Relaxed structures from a DFT study of Rh(acac)(cod) adsorbed on Rh(111) precovered with 10.2 H per nm²

They can include metastable forms and reference structures, such as a clean host or a free molecule. Learned potentials proposed many of the starting structures, and made any amorphous part.

A slab (C13H35O2Rh101), relaxed in rev-vdW-DF2 with the first 50 atoms held:
151
Lattice="13.4753 0 0 -6.7377 11.67 0 0 0 27.5" pbc="T T F"
Rh 0 1.556 6
Rh 2.695 1.556 6
Rh 5.39 1.556 6
Rh 8.085 1.556 6
Rh 10.78 1.556 6
Rh -1.347 3.89 6
Rh 1.348 3.89 6
Rh 4.043 3.89 6
Rh 6.738 3.89 6
Rh 9.433 3.89 6
Rh -2.695 6.224 6
Rh 0 6.224 6
Rh 2.695 6.224 6
Rh 5.39 6.224 6
Rh 8.085 6.224 6
Rh -4.043 8.558 6
Rh -1.347 8.558 6
Rh 1.348 8.558 6
Rh 4.043 8.558 6
Rh 6.738 8.558 6
Rh -5.39 10.892 6
Rh -2.695 10.892 6
Rh 0 10.892 6
Rh 2.695 10.892 6
Rh 5.39 10.892 6
Rh 1.348 0.778 8.2
Rh 4.043 0.778 8.2
Rh 6.738 0.778 8.2
Rh 9.433 0.778 8.2
Rh 12.128 0.778 8.2
Rh 0 3.112 8.2
Rh 2.695 3.112 8.2
Rh 5.39 3.112 8.2
Rh 8.085 3.112 8.2
Rh 10.78 3.112 8.2
Rh -1.347 5.446 8.2
Rh 1.348 5.446 8.2
Rh 4.043 5.446 8.2
Rh 6.738 5.446 8.2
Rh 9.433 5.446 8.2
Rh -2.695 7.78 8.2
Rh 0 7.78 8.2
Rh 2.695 7.78 8.2
Rh 5.39 7.78 8.2
Rh 8.085 7.78 8.2
Rh -4.043 10.114 8.2
Rh -1.347 10.114 8.2
Rh 1.348 10.114 8.2
Rh 4.043 10.114 8.2
Rh 6.738 10.114 8.2
Rh 2.689 4.666 10.343
Rh 5.389 4.673 10.348
Rh 8.08 0.003 10.356
Rh 10.781 0.001 10.358
Rh -1.345 2.337 10.371
Rh 1.344 2.33 10.372
Rh 4.04 2.323 10.36
Rh 6.736 2.33 10.36
Rh 9.436 2.338 10.373
Rh -2.69 4.672 10.374
Rh -0.002 4.683 10.383
Rh 8.091 4.67 10.362
Rh -4.036 7.004 10.373
Rh -1.341 7.004 10.376
Rh 1.336 7.01 10.367
Rh 4.02 7.002 10.394
Rh 6.731 7.001 10.365
Rh -2.693 9.333 10.374
Rh 0.006 9.331 10.379
Rh 2.679 9.334 10.368
Rh 5.364 9.323 10.391
Rh 8.084 9.332 10.371
Rh -4.045 11.661 10.373
Rh -1.354 11.663 10.365
Rh 6.737 11.665 10.369
Rh 1.358 3.896 12.549
Rh 4.082 3.894 12.52
Rh 6.695 3.912 12.532
Rh 2.707 6.17 12.519
Rh 2.695 10.891 12.508
Rh -0.006 1.548 12.604
Rh 10.776 1.548 12.599
Rh 2.705 1.558 12.607
Rh 5.387 1.584 12.572
Rh 8.061 1.561 12.599
Rh -1.34 3.898 12.592
Rh 9.413 3.904 12.597
Rh -2.677 6.236 12.6
Rh 5.379 6.21 12.565
Rh 8.042 6.214 12.568
Rh 4.018 8.542 12.595
Rh 6.693 8.531 12.56
Rh -4.047 8.558 12.61
Rh -1.325 8.559 12.556
Rh -5.404 10.883 12.606
Rh -2.697 10.894 12.614
Rh 0.013 10.888 12.559
Rh 5.354 10.866 12.567
Rh 0.078 6.253 12.704
Rh 1.356 8.607 12.687
H 9.421 0.813 13.543
H 2.742 3.113 13.529
H 8.047 3.136 13.549
H 8.057 7.784 13.54
H 1.342 0.78 13.576
H 4.047 0.802 13.581
H 6.738 0.796 13.567
H 12.108 0.759 13.569
H -0.001 3.118 13.556
H 10.765 3.118 13.558
H 9.427 5.448 13.551
H -1.35 5.454 13.555
H -2.682 7.774 13.573
H -4.054 10.113 13.587
H -1.314 10.118 13.56
H 6.676 10.082 13.554
O 2.193 5.802 14.506
C 0.974 6.446 14.666
C 1.022 7.916 14.712
O 3.472 8.391 14.663
C 2.168 8.788 14.747
H 7.452 6.002 14.949
H 4.657 3.867 15.017
H 0.113 8.367 15.123
H 2.788 10.82 15.16
Rh 4.02 6.478 15.316
H 6.211 8.003 15.267
H 1.032 10.532 15.386
C 2.032 10.094 15.496
H 0.04 4.706 15.552
H 6.904 3.89 15.654
C 0.138 5.783 15.745
C 4.881 4.57 15.834
H -0.864 6.228 15.8
C 6.967 6.035 15.943
C 5.954 7.152 15.913
C 6.348 4.652 16.224
H 2.846 4.417 16.454
H 2.22 9.891 16.567
C 3.808 4.888 16.69
H 0.641 5.923 16.721
H 7.777 6.263 16.663
C 5.018 7.38 16.947
H 4.582 8.384 17.011
H 6.455 4.38 17.287
C 3.926 5.42 18.1
C 4.969 6.545 18.217
H 2.938 5.81 18.395
H 5.966 6.129 18.422
H 4.152 4.595 18.803
H 4.721 7.192 19.071

A slab (C13H35O2Rh101), relaxed in rev-vdW-DF2 with the first 50 atoms held:
151
Lattice="13.4753 0 0 -6.7377 11.67 0 0 0 27.5" pbc="T T F"
Rh 0 1.556 6
Rh 2.695 1.556 6
Rh 5.39 1.556 6
Rh 8.085 1.556 6
Rh 10.78 1.556 6
Rh -1.347 3.89 6
Rh 1.348 3.89 6
Rh 4.043 3.89 6
Rh 6.738 3.89 6
Rh 9.433 3.89 6
Rh -2.695 6.224 6
Rh 0 6.224 6
Rh 2.695 6.224 6
Rh 5.39 6.224 6
Rh 8.085 6.224 6
Rh -4.043 8.558 6
Rh -1.347 8.558 6
Rh 1.348 8.558 6
Rh 4.043 8.558 6
Rh 6.738 8.558 6
Rh -5.39 10.892 6
Rh -2.695 10.892 6
Rh 0 10.892 6
Rh 2.695 10.892 6
Rh 5.39 10.892 6
Rh 1.348 0.778 8.2
Rh 4.043 0.778 8.2
Rh 6.738 0.778 8.2
Rh 9.433 0.778 8.2
Rh 12.128 0.778 8.2
Rh 0 3.112 8.2
Rh 2.695 3.112 8.2
Rh 5.39 3.112 8.2
Rh 8.085 3.112 8.2
Rh 10.78 3.112 8.2
Rh -1.347 5.446 8.2
Rh 1.348 5.446 8.2
Rh 4.043 5.446 8.2
Rh 6.738 5.446 8.2
Rh 9.433 5.446 8.2
Rh -2.695 7.78 8.2
Rh 0 7.78 8.2
Rh 2.695 7.78 8.2
Rh 5.39 7.78 8.2
Rh 8.085 7.78 8.2
Rh -4.043 10.114 8.2
Rh -1.347 10.114 8.2
Rh 1.348 10.114 8.2
Rh 4.043 10.114 8.2
Rh 6.738 10.114 8.2
Rh 0.005 0.008 10.361
Rh 2.698 0.004 10.359
Rh 5.388 0.003 10.366
Rh 8.078 0.004 10.358
Rh -1.336 2.333 10.364
Rh 1.334 2.33 10.394
Rh 4.039 2.336 10.37
Rh 6.727 2.341 10.368
Rh 9.432 2.34 10.358
Rh -2.696 4.673 10.364
Rh 0.008 4.673 10.365
Rh 2.695 4.672 10.376
Rh 5.385 4.669 10.373
Rh 8.079 4.673 10.37
Rh -4.042 7.003 10.375
Rh -1.345 7.006 10.366
Rh 1.349 7.01 10.375
Rh 4.042 7.005 10.377
Rh 6.738 6.999 10.368
Rh -5.388 9.337 10.362
Rh -2.691 9.34 10.373
Rh 0.012 9.331 10.38
Rh 2.688 9.326 10.382
Rh 5.383 9.329 10.364
Rh 4.036 11.662 10.351
Rh 10.8 1.593 12.522
Rh -1.348 3.862 12.533
Rh -5.431 10.912 12.526
Rh 0.017 10.882 12.537
Rh 5.374 10.897 12.491
Rh 2.652 1.551 12.567
Rh 5.379 1.56 12.607
Rh 8.091 1.566 12.575
Rh 1.303 3.87 12.583
Rh 4.023 3.891 12.608
Rh 6.732 3.901 12.604
Rh 9.453 3.887 12.566
Rh -2.681 6.221 12.6
Rh 5.375 6.246 12.588
Rh 8.082 6.233 12.609
Rh 0.013 6.261 12.576
Rh 2.683 6.275 12.558
Rh -4.056 8.572 12.603
Rh -1.316 8.554 12.564
Rh 4.02 8.623 12.644
Rh 6.734 8.594 12.562
Rh -2.715 10.905 12.607
Rh 2.721 10.878 12.561
Rh -0.047 1.522 12.69
Rh 1.37 8.578 12.729
H 6.751 0.788 13.544
H 9.432 0.842 13.485
H 4.047 5.444 13.536
H -1.332 5.455 13.539
H 1.321 5.451 13.537
H 5.377 7.792 13.536
H -4.054 10.124 13.548
H -1.354 10.113 13.538
H 4.014 0.775 13.573
H 2.634 3.1 13.571
H 5.379 3.118 13.582
H 8.108 3.109 13.561
H 9.451 5.437 13.568
H 6.727 5.463 13.576
H -2.674 7.776 13.556
H 8.078 7.809 13.575
H 1.557 10.99 14.617
C 1.381 8.886 14.85
Rh 4.118 10.258 14.778
C -0.236 1.175 14.894
H 0.28 9.025 14.912
H 3.505 6.753 14.984
O 6.333 10.446 15.132
H 0.474 1.967 15.169
C 2.05 10.186 15.197
C -6.466 11.507 15.226
H -1.175 3.628 15.335
C 11.885 1.495 15.359
H 1.193 6.818 15.438
H 2.321 0.488 15.512
O 10.955 0.665 15.541
H 10.584 3.185 15.648
C 11.631 2.907 15.827
C 1.746 7.719 15.75
H 5.278 8.107 15.755
H -4.714 10.412 15.841
C 3.231 7.361 15.861
C -5.128 11.425 15.917
C 4.263 8.453 15.987
H 8.837 0.048 16.69
H 3.361 6.687 16.733
C 1.927 10.632 16.674
H 1.346 7.972 16.752
C 4.19 9.576 16.843
H -1.658 2.942 16.915
H 0.888 10.468 17.017
H -5.291 11.661 16.984
H 5.138 9.977 17.212
C 2.945 9.962 17.608
H 2.519 9.066 18.092
H 3.212 10.654 18.421

A slab (C13H35O2Rh101), relaxed in rev-vdW-DF2 with the first 50 atoms held:
151
Lattice="13.4753 0 0 -6.7377 11.67 0 0 0 27.5" pbc="T T F"
Rh 0 1.556 6
Rh 2.695 1.556 6
Rh 5.39 1.556 6
Rh 8.085 1.556 6
Rh 10.78 1.556 6
Rh -1.347 3.89 6
Rh 1.348 3.89 6
Rh 4.043 3.89 6
Rh 6.738 3.89 6
Rh 9.433 3.89 6
Rh -2.695 6.224 6
Rh 0 6.224 6
Rh 2.695 6.224 6
Rh 5.39 6.224 6
Rh 8.085 6.224 6
Rh -4.043 8.558 6
Rh -1.347 8.558 6
Rh 1.348 8.558 6
Rh 4.043 8.558 6
Rh 6.738 8.558 6
Rh -5.39 10.892 6
Rh -2.695 10.892 6
Rh 0 10.892 6
Rh 2.695 10.892 6
Rh 5.39 10.892 6
Rh 1.348 0.778 8.2
Rh 4.043 0.778 8.2
Rh 6.738 0.778 8.2
Rh 9.433 0.778 8.2
Rh 12.128 0.778 8.2
Rh 0 3.112 8.2
Rh 2.695 3.112 8.2
Rh 5.39 3.112 8.2
Rh 8.085 3.112 8.2
Rh 10.78 3.112 8.2
Rh -1.347 5.446 8.2
Rh 1.348 5.446 8.2
Rh 4.043 5.446 8.2
Rh 6.738 5.446 8.2
Rh 9.433 5.446 8.2
Rh -2.695 7.78 8.2
Rh 0 7.78 8.2
Rh 2.695 7.78 8.2
Rh 5.39 7.78 8.2
Rh 8.085 7.78 8.2
Rh -4.043 10.114 8.2
Rh -1.347 10.114 8.2
Rh 1.348 10.114 8.2
Rh 4.043 10.114 8.2
Rh 6.738 10.114 8.2
Rh 8.077 0.004 10.346
Rh 2.69 4.666 10.349
Rh 10.781 0.001 10.35
Rh -1.342 2.339 10.369
Rh 1.345 2.331 10.373
Rh 4.04 2.324 10.367
Rh 6.733 2.334 10.364
Rh 9.435 2.341 10.364
Rh -2.689 4.675 10.373
Rh 0 4.684 10.384
Rh 5.39 4.67 10.359
Rh 8.09 4.67 10.362
Rh -4.037 7.004 10.374
Rh -1.34 7.004 10.376
Rh 1.337 7.008 10.368
Rh 4.021 7.001 10.398
Rh 6.731 7 10.367
Rh -2.694 9.334 10.374
Rh 0.004 9.331 10.373
Rh 2.679 9.332 10.364
Rh 5.366 9.322 10.389
Rh 8.084 9.333 10.371
Rh -6.736 11.666 10.369
Rh -4.045 11.663 10.373
Rh -1.357 11.668 10.365
Rh 1.352 3.896 12.547
Rh 4.052 3.912 12.545
Rh 2.705 6.18 12.529
Rh 0.023 10.895 12.547
Rh 2.695 10.924 12.491
Rh -0.015 1.548 12.608
Rh 2.691 1.549 12.61
Rh 8.104 1.539 12.563
Rh 10.752 1.535 12.568
Rh 5.392 1.556 12.607
Rh -1.34 3.898 12.594
Rh 6.726 3.928 12.561
Rh 9.42 3.889 12.592
Rh -2.675 6.236 12.6
Rh 5.376 6.225 12.568
Rh 8.044 6.216 12.57
Rh 4.016 8.548 12.593
Rh 6.692 8.535 12.561
Rh -4.047 8.558 12.61
Rh -1.325 8.56 12.554
Rh -5.409 10.883 12.607
Rh -2.699 10.893 12.61
Rh 5.341 10.873 12.562
Rh 0.082 6.261 12.716
Rh 1.355 8.615 12.675
H 2.715 3.119 13.537
H 5.411 3.127 13.533
H 8.084 3.119 13.546
H 9.426 5.443 13.544
H 8.063 7.782 13.542
H -1.311 10.121 13.547
H 6.67 10.087 13.549
H 1.329 0.778 13.584
H 4.042 0.786 13.59
H 6.773 0.775 13.559
H 12.082 0.755 13.562
H -0.005 3.121 13.56
H 10.76 3.102 13.551
H -1.351 5.453 13.559
H -2.682 7.776 13.572
H -4.056 10.108 13.587
O 2.219 5.871 14.536
C 0.988 6.5 14.679
C 1.021 7.972 14.713
O 3.467 8.473 14.653
C 2.157 8.86 14.717
H 7.368 5.971 14.971
H 2.697 10.951 14.954
H 0.105 8.42 15.114
H 4.487 3.967 15.247
H 6.223 8.034 15.22
Rh 3.987 6.594 15.402
C 2.015 10.201 15.398
H 0.987 10.584 15.352
H 0.067 4.758 15.574
H 6.763 3.923 15.804
C 0.147 5.838 15.755
H -0.863 6.269 15.789
C 5.956 7.233 15.924
C 4.775 4.694 16.014
C 6.921 6.075 15.978
C 6.256 4.734 16.353
H 2.314 10.083 16.456
H 2.755 4.663 16.695
H 0.631 5.999 16.736
H 7.764 6.304 16.658
C 3.74 5.108 16.879
C 5.057 7.554 16.962
H 4.657 8.575 16.977
H 6.391 4.513 17.424
C 3.913 5.716 18.252
C 5.009 6.794 18.277
H 2.951 6.17 18.541
H 5.992 6.342 18.477
H 4.116 4.925 18.999
H 4.818 7.498 19.101

A slab (C13H35O2Rh101), relaxed in rev-vdW-DF2 with the first 50 atoms held:
151
Lattice="13.4753 0 0 -6.7377 11.67 0 0 0 27.5" pbc="T T F"
Rh 0 1.556 6
Rh 2.695 1.556 6
Rh 5.39 1.556 6
Rh 8.085 1.556 6
Rh 10.78 1.556 6
Rh -1.347 3.89 6
Rh 1.348 3.89 6
Rh 4.043 3.89 6
Rh 6.738 3.89 6
Rh 9.433 3.89 6
Rh -2.695 6.224 6
Rh 0 6.224 6
Rh 2.695 6.224 6
Rh 5.39 6.224 6
Rh 8.085 6.224 6
Rh -4.043 8.558 6
Rh -1.347 8.558 6
Rh 1.348 8.558 6
Rh 4.043 8.558 6
Rh 6.738 8.558 6
Rh -5.39 10.892 6
Rh -2.695 10.892 6
Rh 0 10.892 6
Rh 2.695 10.892 6
Rh 5.39 10.892 6
Rh 1.348 0.778 8.2
Rh 4.043 0.778 8.2
Rh 6.738 0.778 8.2
Rh 9.433 0.778 8.2
Rh 12.128 0.778 8.2
Rh 0 3.112 8.2
Rh 2.695 3.112 8.2
Rh 5.39 3.112 8.2
Rh 8.085 3.112 8.2
Rh 10.78 3.112 8.2
Rh -1.347 5.446 8.2
Rh 1.348 5.446 8.2
Rh 4.043 5.446 8.2
Rh 6.738 5.446 8.2
Rh 9.433 5.446 8.2
Rh -2.695 7.78 8.2
Rh 0 7.78 8.2
Rh 2.695 7.78 8.2
Rh 5.39 7.78 8.2
Rh 8.085 7.78 8.2
Rh -4.043 10.114 8.2
Rh -1.347 10.114 8.2
Rh 1.348 10.114 8.2
Rh 4.043 10.114 8.2
Rh 6.738 10.114 8.2
Rh 2.698 0.006 10.35
Rh 0.003 0.008 10.359
Rh 5.391 0.005 10.363
Rh 8.079 0.004 10.36
Rh -1.336 2.334 10.379
Rh 1.334 2.331 10.392
Rh 4.04 2.337 10.369
Rh 6.73 2.341 10.368
Rh 9.432 2.341 10.366
Rh -2.695 4.671 10.374
Rh 0.006 4.672 10.366
Rh 2.694 4.672 10.376
Rh 5.386 4.668 10.373
Rh 8.081 4.671 10.371
Rh -4.041 6.998 10.373
Rh -1.345 7.003 10.367
Rh 1.349 7.01 10.376
Rh 4.042 7.004 10.375
Rh 6.738 6.998 10.369
Rh -5.389 9.335 10.354
Rh -2.688 9.337 10.363
Rh 0.013 9.33 10.381
Rh 2.686 9.326 10.382
Rh 5.382 9.329 10.36
Rh 4.035 11.666 10.351
Rh 10.803 1.556 12.546
Rh -5.404 10.896 12.506
Rh 0.01 10.882 12.538
Rh 5.371 10.897 12.485
Rh 2.653 1.537 12.56
Rh 5.373 1.554 12.611
Rh 8.075 1.557 12.579
Rh -1.317 3.879 12.562
Rh 1.306 3.865 12.583
Rh 4.021 3.891 12.606
Rh 6.727 3.9 12.603
Rh 9.427 3.905 12.598
Rh -2.684 6.242 12.607
Rh 5.376 6.247 12.586
Rh 8.083 6.243 12.608
Rh 0.012 6.266 12.575
Rh 2.683 6.276 12.56
Rh -4.055 8.608 12.573
Rh -1.33 8.565 12.563
Rh 4.019 8.616 12.637
Rh 6.744 8.603 12.558
Rh -2.743 10.887 12.571
Rh 2.719 10.872 12.563
Rh -0.029 1.503 12.703
Rh 1.366 8.582 12.736
H 9.431 0.835 13.495
H 10.784 3.116 13.519
H 4.051 5.444 13.535
H 1.322 5.454 13.534
H 5.379 7.789 13.527
H -1.378 10.113 13.529
H 3.999 0.755 13.56
H 6.743 0.782 13.554
H 2.64 3.095 13.564
H 5.368 3.116 13.581
H 8.085 3.112 13.569
H -1.325 5.472 13.551
H 6.726 5.47 13.571
H 9.437 5.459 13.58
H -2.685 7.805 13.555
H 8.086 7.833 13.563
H 1.593 11.02 14.626
Rh 4.144 10.228 14.769
C -0.085 1.024 14.901
C 1.372 8.922 14.853
H 0.277 9.093 14.915
H 3.425 6.731 14.971
O 6.37 10.297 15.062
C -6.362 11.318 15.139
H 0.677 1.765 15.175
C 2.077 10.205 15.198
H 1.122 6.863 15.449
H 2.443 0.248 15.46
C 12.079 1.382 15.452
H -0.901 3.494 15.504
H -4.584 10.143 15.47
O 11.1 0.606 15.596
H 5.245 8.033 15.723
C -4.995 11.123 15.748
C 1.705 7.748 15.755
C 3.179 7.347 15.852
C -1.533 2.767 16.035
H 10.894 3.09 16.013
C 4.243 8.408 15.967
H 8.915 0.062 16.694
H 3.3 6.669 16.722
C 1.979 10.65 16.676
H 1.32 8.015 16.759
C 4.214 9.53 16.827
H -5.118 11.146 16.847
H 0.939 10.511 17.029
H -1.202 2.725 17.087
H 5.178 9.9 17.188
C 2.988 9.954 17.603
H 2.542 9.071 18.093
H 3.283 10.64 18.411

A slab (C13H35O2Rh101), relaxed in rev-vdW-DF2 with the first 50 atoms held:
151
Lattice="13.4753 0 0 -6.7377 11.67 0 0 0 27.5" pbc="T T F"
Rh 0 1.556 6
Rh 2.695 1.556 6
Rh 5.39 1.556 6
Rh 8.085 1.556 6
Rh 10.78 1.556 6
Rh -1.347 3.89 6
Rh 1.348 3.89 6
Rh 4.043 3.89 6
Rh 6.738 3.89 6
Rh 9.433 3.89 6
Rh -2.695 6.224 6
Rh 0 6.224 6
Rh 2.695 6.224 6
Rh 5.39 6.224 6
Rh 8.085 6.224 6
Rh -4.043 8.558 6
Rh -1.347 8.558 6
Rh 1.348 8.558 6
Rh 4.043 8.558 6
Rh 6.738 8.558 6
Rh -5.39 10.892 6
Rh -2.695 10.892 6
Rh 0 10.892 6
Rh 2.695 10.892 6
Rh 5.39 10.892 6
Rh 1.348 0.778 8.2
Rh 4.043 0.778 8.2
Rh 6.738 0.778 8.2
Rh 9.433 0.778 8.2
Rh 12.128 0.778 8.2
Rh 0 3.112 8.2
Rh 2.695 3.112 8.2
Rh 5.39 3.112 8.2
Rh 8.085 3.112 8.2
Rh 10.78 3.112 8.2
Rh -1.347 5.446 8.2
Rh 1.348 5.446 8.2
Rh 4.043 5.446 8.2
Rh 6.738 5.446 8.2
Rh 9.433 5.446 8.2
Rh -2.695 7.78 8.2
Rh 0 7.78 8.2
Rh 2.695 7.78 8.2
Rh 5.39 7.78 8.2
Rh 8.085 7.78 8.2
Rh -4.043 10.114 8.2
Rh -1.347 10.114 8.2
Rh 1.348 10.114 8.2
Rh 4.043 10.114 8.2
Rh 6.738 10.114 8.2
Rh 2.697 0.003 10.368
Rh 10.778 -0.001 10.369
Rh 13.473 0.001 10.368
Rh 1.348 2.335 10.37
Rh 4.042 2.335 10.367
Rh 6.738 2.336 10.357
Rh 9.432 2.335 10.363
Rh 12.127 2.332 10.358
Rh -2.697 4.67 10.366
Rh 0.001 4.668 10.364
Rh 2.694 4.669 10.369
Rh 5.387 4.67 10.357
Rh 8.087 4.672 10.364
Rh -4.042 7.001 10.37
Rh -1.35 7.002 10.369
Rh 1.348 7.001 10.356
Rh 4.042 7.003 10.366
Rh 6.739 7.002 10.365
Rh -2.696 9.334 10.363
Rh -0.001 9.335 10.365
Rh 2.696 9.337 10.367
Rh 5.388 9.336 10.365
Rh 8.085 9.333 10.356
Rh -1.348 11.669 10.365
Rh 1.348 11.668 10.367
Rh 5.413 1.57 12.549
Rh -1.35 3.864 12.541
Rh 6.706 3.901 12.545
Rh 1.342 8.532 12.545
Rh -5.395 10.865 12.54
Rh -0.015 1.585 12.591
Rh 2.692 1.565 12.616
Rh 8.058 1.555 12.56
Rh 10.778 1.599 12.574
Rh 1.319 3.886 12.581
Rh 4.065 3.885 12.574
Rh 9.44 3.888 12.577
Rh -2.696 6.222 12.605
Rh 5.403 6.207 12.566
Rh 8.053 6.211 12.579
Rh 0.008 6.251 12.569
Rh 2.683 6.266 12.58
Rh -4.053 8.599 12.576
Rh -1.338 8.557 12.57
Rh 4.024 8.553 12.574
Rh 6.742 8.587 12.572
Rh -2.715 10.889 12.578
Rh -0.008 10.906 12.575
Rh 2.684 10.889 12.61
Rh 5.41 10.882 12.571
H 1.353 0.757 13.534
H 4.022 0.763 13.546
H 9.411 0.8 13.549
H 12.101 0.779 13.538
H 8.074 3.112 13.533
H -1.342 5.455 13.532
H 4.06 5.459 13.545
H 5.39 7.775 13.54
H 2.69 3.113 13.57
H 9.419 5.43 13.567
H 1.339 5.479 13.561
H -2.684 7.796 13.554
H 8.067 7.799 13.553
H -1.354 10.12 13.559
H 1.334 10.113 13.559
H 4.052 10.101 13.562
H 5.938 1.558 14.707
H 7.233 10.158 15.225
H 6.37 3.744 15.291
H -1.626 3.637 15.55
H 4.12 4.34 15.651
H -0.325 4.867 15.725
C 6.009 1.675 15.817
H 12.315 1.335 15.943
H -2.15 11.648 15.861
H 6.993 1.237 16.074
C -0.092 1.512 16.064
C 0.315 2.858 16.136
C 5.952 3.176 16.144
C -0.738 3.934 16.128
H 5.751 10.709 16.056
C 6.845 10.676 16.122
C 0.726 0.374 16.2
O 1.52 3.277 16.262
O 1.995 0.379 16.388
C 4.879 0.877 16.419
C 4.535 3.658 16.404
Rh 3.129 2.061 16.607
H 6.596 3.414 17.007
H 7.153 10.079 16.993
H -1.057 4.124 17.167
C 3.939 3.688 17.68
C 4.506 0.95 17.776
H 3.113 4.394 17.821
H 3.926 0.113 18.178
H 6.293 1.923 18.488
C 5.242 1.81 18.793
C 4.574 3.188 18.96
H 5.299 3.93 19.347
H 3.778 3.114 19.717
H 5.259 1.291 19.764
